Relaxed surfaces of Lu3Ga4Ni2 (Pnma)

Miller indices refer to the conventional cell with roughly a = 6.7 Å, b = 4.2 Å, c = 22.0 Å. A slab's termination, or an adsorbate's site, needn't be the most stable one. Unless it was free, the lattice is the bulk crystal's, which may come from another functional.

A (103) slab (48 Ga, 36 Lu and 24 Ni atoms), relaxed in r2SCAN:
108
Lattice="4.2303 0 0 0 29.9923 0 0 0 28.393" pbc="T T F"
Ga 1.058 20.859 7.729
Lu 1.058 7.837 7.778
Lu 3.173 12.915 7.802
Ga 3.173 25.986 7.813
Lu 1.058 28.007 7.846
Lu 3.173 2.839 7.888
Ga 3.173 5.818 7.905
Ga 3.173 15.806 7.928
Lu 1.058 17.784 7.946
Lu 3.173 22.773 7.882
Ni 1.058 0.918 8.278
Ga 3.173 9.92 8.267
Ni 1.058 10.952 8.527
Ni 1.058 14.867 8.483
Ga 1.058 24.844 8.485
Ga 3.173 29.943 8.529
Ni 1.058 4.86 8.606
Ga 3.173 19.826 8.674
Ni 3.173 17.636 9.736
Ni 3.173 27.753 9.749
Ga 1.058 2.742 9.843
Ga 3.173 7.795 9.81
Ga 1.058 12.933 9.855
Ga 1.058 22.629 9.909
Ni 3.173 1.73 10.5
Ga 1.058 6.566 10.532
Ga 3.173 11.652 10.518
Ga 1.058 26.785 10.482
Ga 1.058 16.72 10.61
Ni 3.173 21.774 10.637
Lu 1.058 29.772 10.626
Lu 3.173 4.59 10.699
Lu 3.173 14.768 10.737
Lu 3.173 24.631 10.673
Lu 1.058 19.725 10.758
Lu 1.058 9.589 10.856
Lu 3.173 17.461 12.602
Ga 1.058 25.396 12.65
Lu 3.173 27.49 12.605
Ga 3.173 0.589 12.678
Ni 1.058 5.405 12.686
Ni 1.058 15.385 12.735
Lu 1.058 2.623 12.798
Lu 3.173 7.392 12.768
Lu 1.058 12.523 12.797
Ga 3.173 20.426 12.762
Ga 3.173 10.387 12.852
Lu 1.058 22.358 12.867
Ni 1.058 19.444 13.539
Ni 1.058 9.418 13.633
Ga 1.058 29.483 13.605
Ga 3.173 4.602 13.66
Ga 3.173 14.65 13.679
Ga 3.173 24.498 13.737
Ga 1.058 7.192 14.733
Ga 1.058 17.288 14.656
Ga 1.058 27.137 14.714
Ni 3.173 2.376 14.76
Ga 3.173 12.303 14.788
Ni 3.173 22.342 14.854
Ga 1.058 1.407 15.541
Lu 3.173 19.428 15.526
Lu 1.058 4.402 15.625
Lu 3.173 9.17 15.595
Ga 1.058 21.36 15.631
Lu 3.173 29.263 15.596
Ni 3.173 6.389 15.707
Ga 1.058 11.205 15.715
Ga 3.173 16.39 15.743
Ni 3.173 26.401 15.658
Lu 1.058 14.296 15.788
Lu 1.058 24.325 15.791
Lu 3.173 2.205 17.537
Lu 3.173 22.061 17.635
Lu 1.058 7.204 17.694
Lu 1.058 17.155 17.72
Lu 1.058 27.018 17.656
Lu 3.173 12.014 17.767
Ni 1.058 20.012 17.756
Ga 3.173 25.066 17.783
Ga 1.058 0.141 17.875
Ga 3.173 5.227 17.861
Ni 1.058 10.064 17.893
Ga 3.173 15.001 17.911
Ga 3.173 19.157 18.484
Ga 3.173 28.853 18.538
Ga 1.058 3.998 18.583
Ga 3.173 9.052 18.55
Ni 1.058 14.033 18.644
Ni 1.058 24.15 18.657
Ga 1.058 21.96 19.719
Ni 3.173 6.933 19.787
Ni 3.173 0.841 19.866
Ga 1.058 11.843 19.864
Ga 3.173 16.942 19.908
Ni 3.173 26.919 19.91
Ga 1.058 1.874 20.126
Ni 3.173 10.876 20.115
Lu 3.173 24.002 20.447
Ga 1.058 5.976 20.488
Lu 1.058 8.955 20.505
Lu 3.173 13.779 20.547
Lu 1.058 19.013 20.511
Ga 1.058 25.981 20.465
Lu 3.173 3.957 20.615
Ga 1.058 15.8 20.58
Lu 1.058 28.871 20.591
Ga 3.173 20.927 20.664

A (102) slab (32 Ga, 24 Lu and 16 Ni atoms), relaxed in r2SCAN:
72
Lattice="4.2303 0 0 0 25.9252 0 0 0 27.8939" pbc="T T F"
Ga 1.058 1.164 7.637
Lu 3.173 3.047 8.107
Ga 3.173 0.017 8.364
Ga 3.173 6.218 8.716
Ga 1.058 4.953 9.096
Lu 1.058 8.184 9.123
Ni 3.173 23.646 9.287
Lu 3.173 20.618 9.414
Ga 1.058 22.571 9.638
Ni 1.058 10.953 10.012
Ga 1.058 2.52 10.092
Ga 3.173 9.976 10.147
Lu 3.173 12.933 10.066
Lu 1.058 25.423 10.286
Ga 3.173 15.87 10.6
Ni 3.173 1.609 10.693
Lu 1.058 17.877 10.857
Ni 3.173 7.603 10.958
Lu 3.173 4.364 11.226
Ni 1.058 14.784 11.17
Ni 1.058 20.638 11.206
Ga 1.058 6.51 11.493
Lu 3.173 22.844 11.762
Ga 1.058 12.439 11.913
Lu 1.058 9.428 12.169
Ga 3.173 19.87 12.189
Ga 3.173 25.734 12.403
Ni 3.173 11.387 12.581
Lu 1.058 1.679 12.937
Ga 3.173 17.415 12.857
Ni 1.058 24.632 12.995
Lu 3.173 14.16 13.132
Ga 1.058 4.722 13.341
Ga 1.058 16.148 13.464
Lu 3.173 6.769 13.725
Ga 1.058 22.329 13.736
Ga 3.173 3.596 14.158
Lu 1.058 19.157 14.169
Ga 3.173 9.777 14.43
Ga 3.173 21.203 14.553
Lu 1.058 11.765 14.762
Ni 3.173 1.294 14.899
Ga 1.058 8.51 15.037
Lu 3.173 24.246 14.957
Ni 1.058 14.538 15.313
Ga 1.058 0.191 15.491
Ga 1.058 6.055 15.705
Lu 3.173 16.498 15.725
Ga 3.173 13.486 15.981
Lu 1.058 3.081 16.132
Ga 3.173 19.415 16.401
Ni 3.173 5.287 16.688
Ni 3.173 11.141 16.724
Lu 1.058 21.562 16.668
Ni 1.058 18.322 16.936
Lu 3.173 8.049 17.037
Ni 1.058 24.316 17.201
Ga 1.058 10.055 17.294
Lu 3.173 0.503 17.608
Ga 1.058 15.949 17.747
Lu 1.058 12.992 17.828
Ga 3.173 23.405 17.802
Ni 3.173 14.972 17.882
Ga 3.173 3.355 18.256
Lu 1.058 5.308 18.48
Ni 1.058 2.28 18.607
Lu 3.173 17.741 18.771
Ga 3.173 20.972 18.798
Ga 1.058 19.708 19.178
Ga 1.058 25.908 19.53
Lu 1.058 22.878 19.787
Ga 3.173 24.761 20.257

A (001) slab (16 Ga, 12 Lu and 8 Ni atoms), relaxed in r2SCAN:
36
Lattice="4.2303 0 0 0 6.7442 0 0 0 36.6316" pbc="T T F"
Lu 1.058 3.608 7.97
Ga 3.173 1.432 8.194
Ga 3.173 5.661 8.616
Ga 1.058 1.112 9.727
Ni 1.058 5.279 9.915
Lu 3.173 3.316 10.642
Lu 3.173 6.639 11.422
Ni 1.058 1.901 12.113
Ga 1.058 4.573 12.241
Ga 3.173 2.105 13.348
Ni 3.173 4.732 13.456
Lu 1.058 0.098 14.195
Lu 1.058 3.365 14.881
Ga 3.173 5.495 15.749
Ni 3.173 1.451 15.775
Ga 1.058 1.278 16.972
Ga 1.058 5.331 17.15
Lu 3.173 3.325 17.919
Lu 3.173 6.697 18.712
Ga 1.058 1.959 19.482
Ga 1.058 4.65 19.66
Ga 3.173 2.123 20.883
Ni 3.173 4.823 20.856
Lu 1.058 6.738 21.751
Lu 1.058 3.47 22.437
Ni 3.173 1.36 23.176
Ga 3.173 5.477 23.284
Ga 1.058 1.2 24.39
Ni 1.058 5.274 24.519
Lu 3.173 3.267 25.21
Lu 3.173 6.688 25.989
Ni 1.058 1.907 26.717
Ga 1.058 4.484 26.904
Ga 3.173 2.289 28.016
Ga 3.173 4.804 28.438
Lu 1.058 0.236 28.662

A (100) slab (32 Ga, 24 Lu and 16 Ni atoms), relaxed in r2SCAN:
72
Lattice="4.2303 0 0 0 22.1399 0 0 0 28.7639" pbc="T T F"
Lu 1.058 17.049 7.713
Lu 3.173 20.066 7.812
Lu 1.058 9.583 8.043
Ga 3.173 15.371 8.725
Ga 1.058 13.963 8.974
Ga 1.058 6.923 9.094
Ga 1.058 21.558 9.056
Ni 3.173 8.226 9.224
Ni 3.173 0.53 9.295
Ni 1.058 19.094 9.373
Ga 1.058 4.314 9.514
Ga 3.173 2.979 9.597
Ga 3.173 10.599 9.739
Ga 3.173 17.866 9.736
Ni 1.058 11.715 9.767
Lu 3.173 5.855 10.804
Lu 1.058 1.552 11.012
Lu 3.173 13.196 10.958
Lu 1.058 16.249 11.026
Lu 3.173 20.638 10.975
Lu 1.058 9.078 11.127
Ga 1.058 4.215 12.325
Ga 1.058 11.719 12.36
Ga 3.173 17.781 12.412
Ga 1.058 19.163 12.407
Ni 3.173 3.056 12.527
Ni 3.173 10.453 12.502
Ga 1.058 6.714 12.906
Ni 1.058 14.138 12.883
Ni 1.058 21.529 12.899
Ga 3.173 0.622 13.001
Ga 3.173 8.098 13.127
Ga 3.173 15.287 13.096
Lu 3.173 5.223 14.31
Lu 3.173 12.547 14.271
Lu 1.058 2.015 14.364
Lu 3.173 20.125 14.4
Lu 1.058 9.593 14.493
Lu 1.058 16.917 14.454
Ga 1.058 14.042 15.637
Ga 1.058 6.853 15.668
Ga 1.058 21.518 15.763
Ni 3.173 0.611 15.865
Ni 3.173 8.002 15.881
Ga 3.173 15.426 15.858
Ni 1.058 19.084 16.237
Ni 1.058 11.687 16.262
Ga 3.173 2.977 16.357
Ga 1.058 4.358 16.352
Ga 3.173 10.421 16.404
Ga 3.173 17.925 16.439
Lu 3.173 13.061 17.637
Lu 3.173 5.891 17.738
Lu 1.058 1.502 17.789
Lu 1.058 8.944 17.806
Lu 3.173 20.588 17.752
Lu 1.058 16.285 17.959
Ga 1.058 4.274 19.028
Ni 3.173 10.425 18.997
Ga 1.058 11.541 19.025
Ga 3.173 17.826 19.25
Ga 1.058 19.161 19.167
Ni 3.173 3.046 19.391
Ni 1.058 13.914 19.54
Ni 1.058 21.61 19.468
Ga 3.173 0.582 19.708
Ga 3.173 15.217 19.67
Ga 3.173 8.177 19.79
Ga 1.058 6.769 20.039
Lu 3.173 12.557 20.721
Lu 1.058 2.074 20.952
Lu 3.173 5.091 21.051
